Relaxed surfaces of Ru3SbTiSr5BaO18 (R3)

Miller indices refer to the conventional cell with roughly a = 5.6 Å, c = 41.1 Å. A slab's termination, or an adsorbate's site, needn't be the most stable one. Unless it was free, the lattice is the bulk crystal's, which may come from another functional.

A (0001) slab (2 Ba, 36 O, 6 Ru, 2 Sb, 10 Sr and 2 Ti atoms), relaxed in r2SCAN with the first 20 atoms held:
58
Lattice="5.6136 0 0 0.0005 9.7216 0 0 0 27.8689" pbc="T T F"
Sr 2.812 1.618 12.658
Sr 0.005 6.478 12.658
O 0.166 1.632 12.791
O 4.141 3.884 12.794
O 1.29 4.175 12.769
O 2.973 6.493 12.791
O 1.334 8.744 12.794
O 4.097 9.035 12.769
Ru 0.003 3.235 13.794
Ru 2.81 8.096 13.794
O 2.631 0.032 14.947
O 1.542 2.578 14.941
O 5.438 4.893 14.947
O 4.349 7.439 14.941
O 4.291 2.248 14.966
Sr 2.811 4.856 15.042
O 1.485 7.108 14.966
Sr 0.005 9.717 15.042
Sb 2.81 1.616 16.173
Sb 0.004 6.477 16.173
Sr 0.008 0.002 8.181
Sr 2.815 4.863 8.181
O 3.105 0.061 8.313
O 1.311 2.149 8.317
O 4.026 2.656 8.307
O 0.298 4.922 8.313
O 4.118 7.01 8.317
O 1.219 7.517 8.307
Ru 2.817 1.627 9.215
Ru 0.01 6.488 9.215
Sr 0.009 3.246 10.19
Sr 2.816 8.106 10.19
O 4.372 0.993 10.541
O 2.592 3.288 10.534
O 1.565 5.854 10.54
O 5.399 8.149 10.534
O 1.496 0.595 10.554
O 4.304 5.456 10.554
Ti 0.009 0.006 11.472
Ti 2.816 4.866 11.472
O 1.34 0.913 17.226
O 2.928 3.227 17.247
O 4.147 5.774 17.226
O 0.121 8.088 17.247
O 4.136 0.702 17.254
O 1.329 5.562 17.254
Ba 0.003 3.236 17.522
Ba 2.81 8.097 17.522
Ru 2.81 4.857 18.668
Ru 0.004 9.718 18.668
O 5.385 1.552 19.584
O 1.587 3.874 19.588
O 4.281 4.289 19.577
O 2.579 6.413 19.584
O 4.394 8.734 19.588
O 1.475 9.149 19.577
Sr 2.814 1.617 19.66
Sr 0.007 6.478 19.66

A (10-17) slab (4 Ba, 72 O, 12 Ru, 4 Sb, 20 Sr and 4 Ti atoms, net moment 3.9 μB), relaxed in r2SCAN with the first 46 atoms held:
116
Lattice="5.6136 0 0 2.8022 17.7507 0 0 0 30.6626" pbc="T T F"
Sr 5.613 14.91 12.494
Sr 2.81 12.049 12.767
O 3.019 14.59 12.79
Sr 5.614 9.177 13.04
O 5.434 11.855 12.956
O 2.968 9.085 13.136
Sr 2.806 6.307 13.316
O 5.433 6.404 13.283
O 2.908 3.614 13.469
Ba 5.612 3.422 13.608
O 5.452 0.748 13.67
Sr 2.811 0.448 13.974
O 6.93 15.997 14.492
Ru 2.811 14.924 14.591
O 7.103 13.269 14.685
Ti 5.617 12.186 14.758
O 4.089 16.239 14.769
O 6.943 10.521 14.87
O 4.329 13.488 14.928
O 1.48 7.805 15
Ru 2.805 9.337 15.01
O 4.092 10.726 15.077
O 4.344 8.035 15.238
O 1.356 5.086 15.25
Sb 5.612 6.473 15.286
O 4.13 5.222 15.377
O 1.524 2.245 15.477
Ru 2.806 3.548 15.61
O 4.261 2.437 15.694
Sr 5.618 0.266 16.233
Sr 5.617 15.155 16.505
O 5.826 17.696 16.529
O 2.627 14.961 16.694
Sr 2.808 12.284 16.778
O 5.775 12.191 16.875
O 2.626 9.51 17.022
Sr 5.613 9.414 17.054
O 5.715 6.72 17.208
Ba 2.806 6.528 17.347
O 2.645 3.855 17.409
Sr 5.618 3.555 17.713
O 1.321 1.353 18.231
Ru 2.816 0.28 18.33
O 4.297 16.375 18.423
O 4.094 1.595 18.508
Ti 2.811 15.293 18.497
O 5.566 16.348 7.386
O 4.337 13.689 7.785
Ru 5.633 14.787 8.167
O 7.291 14.155 8.301
O 5.796 11.362 9.05
Sr 2.732 11.974 9.019
O 2.679 8.765 9.189
O 5.726 6.124 9.387
Sr 5.666 8.868 9.384
O 2.65 3.383 9.556
Sr 2.767 6.051 9.58
Ba 2.775 0.269 9.721
O 5.661 0.497 9.812
Sr 5.618 3.036 9.759
O 5.359 15.383 9.877
Sr 2.825 15.268 10.394
O 4.156 12.945 10.761
Ru 5.613 11.793 10.855
Ti 2.813 9.032 10.988
O 4.281 10.22 10.984
O 6.932 13.105 10.962
O 4.125 7.495 11.149
O 7.111 10.382 11.169
O 4.283 4.717 11.276
Ru 5.609 6.225 11.27
O 1.323 7.667 11.313
O 4.136 1.959 11.504
Sb 2.794 3.356 11.523
O 1.532 4.952 11.514
O 1.313 2.101 11.655
O 7.051 16.897 11.721
Ru 5.589 0.429 11.807
O 4.232 17.04 11.875
O 4.118 13.636 18.567
O 4.264 10.921 18.704
O 7.149 16.589 18.709
Ru 5.567 12.441 18.773
O 6.878 13.816 18.874
O 4.203 8.177 18.953
Sb 2.836 9.579 19.048
O 1.364 8.293 19.143
O 7.082 11.087 19.065
O 4.31 5.437 19.262
Ru 5.644 6.701 19.342
O 1.444 5.502 19.471
Sr 2.637 3.216 19.873
Sr 5.541 0.545 20.319
O 5.573 3.142 20.276
O 2.748 0.392 20.373
Sr 5.592 15.489 20.486
O 3.134 15.154 20.657
Sr 2.695 12.526 20.782
O 5.209 12.54 20.837
O 2.991 9.682 20.956
Sr 2.988 6.604 21.12
O 5.517 7.056 21.151
Ba 5.733 9.688 21.192
O 3.725 4.35 21.816
Ru 5.194 3.304 22.046
O 1.406 1.967 22.078
Ti 2.549 0.647 22.161
O 6.876 14.237 22.193
O 7.031 16.906 22.278
O 4.239 1.777 22.414
Ru 2.707 15.658 22.428
O 4.179 16.99 22.36
O 7.007 11.453 22.706
Sb 5.72 12.818 22.849
O 6.118 4.241 23.117
O 3.384 14.829 23.738
